Relaxed crystal structures

Ca4Ir2O9 (C2/m), relaxed in r2SCAN:
{"group": "C2/m", "cell": {"a": 17.2, "b": 5.53, "c": 9.883, "beta": 122.97}, "sites": [["Ca", "2a", 0, 0, 0], ["Ca", "2d", 0, 0.5, 0.5], ["Ca", "4i", 0.1212, 0, 0.7915], ["Ca", "4i", 0.2457, 0, 0.2207], ["Ca", "4i", 0.3297, 0, 0.6136], ["Ir", "4i", 0.0924, 0, 0.4274], ["Ir", "4i", 0.4346, 0, 0.108], ["O", "2b", 0, 0.5, 0], ["O", "2c", 0, 0, 0.5], ["O", "4i", 0.1829, 0, 0.3709], ["O", "4i", 0.3794, 0, 0.2287], ["O", "8j", 0.0239, 0.2467, 0.2547], ["O", "8j", 0.1435, 0.2429, 0.0223], ["O", "8j", 0.1579, 0.245, 0.581]]}

Sr4Ir2O9 (P-3m1), relaxed in r2SCAN:
{"group": "P-3m1", "cell": {"a": 5.687, "c": 7.725}, "sites": [["Sr", "1a", 0, 0, 0], ["Sr", "1b", 0, 0, 0.5], ["Sr", "2d", "1/3", "2/3", 0.2697], ["Ir", "2d", "1/3", "2/3", 0.8475], ["O", "3e", 0.5, 0, 0], ["O", "6i", 0.1738, 0.8262, 0.7115]]}

Ra4Ir2O9 (P-3m1), relaxed in r2SCAN:
{"group": "P-3m1", "cell": {"a": 5.957, "c": 8.182}, "sites": [["Ra", "1a", 0, 0, 0], ["Ra", "1b", 0, 0, 0.5], ["Ra", "2d", "1/3", "2/3", 0.2767], ["Ir", "2d", "1/3", "2/3", 0.8562], ["O", "3e", 0.5, 0, 0], ["O", "6i", 0.1818, 0.8182, 0.7233]]}

Ba4Co2O9 (P-3m1), relaxed in r2SCAN:
{"group": "P-3m1", "cell": {"a": 5.695, "c": 7.928}, "sites": [["Ba", "1a", 0, 0, 0], ["Ba", "1b", 0, 0, 0.5], ["Ba", "2d", "1/3", "2/3", 0.2625], ["Co", "2d", "1/3", "2/3", 0.848], ["O", "3e", 0.5, 0, 0], ["O", "6i", 0.1836, 0.8164, 0.7254]]}
